Relaxed crystal structures

Li11Pt5 (Pm-3m), relaxed in r2SCAN:
{"group": "Pm-3m", "cell": {"a": 5.962}, "sites": [["Pt", "1a", 0, 0, 0], ["Pt", "1b", 0.5, 0.5, 0.5], ["Pt", "3c", 0, 0.5, 0.5], ["Li", "3d", 0.5, 0, 0], ["Li", "8g", 0.2558, 0.2558, 0.2558]]}

Li9Mg3Ir4 (Pm-3m), relaxed in r2SCAN:
{"group": "Pm-3m", "cell": {"a": 6.013}, "sites": [["Ir", "1a", 0, 0, 0], ["Li", "1b", 0.5, 0.5, 0.5], ["Ir", "3c", 0, 0.5, 0.5], ["Mg", "3d", 0.5, 0, 0], ["Li", "8g", 0.258, 0.258, 0.258]]}

Li9Mg3Ir4 (P-43m), no spin, relaxed in r2SCAN:
{"group": "P-43m", "cell": {"a": 6.108}, "sites": [["Li", "1a", 0, 0, 0], ["Li", "1b", 0.5, 0.5, 0.5], ["Li", "3c", 0, 0.5, 0.5], ["Li", "4e", 0.2649, 0.2649, 0.2649], ["Mg", "3d", 0.5, 0, 0], ["Ir", "4e", 0.7462, 0.7462, 0.7462]]}

Li11Pd2Pt3 (Pm-3m), relaxed in r2SCAN:
{"group": "Pm-3m", "cell": {"a": 6.009}, "sites": [["Pd", "1a", 0, 0, 0], ["Pd", "1b", 0.5, 0.5, 0.5], ["Pt", "3c", 0, 0.5, 0.5], ["Li", "3d", 0.5, 0, 0], ["Li", "8g", 0.2582, 0.2582, 0.2582]]}

Li5Mg3Pt8 (Pm-3m), relaxed in r2SCAN:
{"group": "Pm-3m", "cell": {"a": 6.029}, "sites": [["Li", "1a", 0, 0, 0], ["Li", "1b", 0.5, 0.5, 0.5], ["Li", "3c", 0, 0.5, 0.5], ["Mg", "3d", 0.5, 0, 0], ["Pt", "8g", 0.2558, 0.2558, 0.2558]]}

Li3Pt (Pm-3m), relaxed in r2SCAN:
{"group": "Pm-3m", "cell": {"a": 3.803}, "sites": [["Pt", "1a", 0, 0, 0], ["Li", "3c", 0, 0.5, 0.5]]}
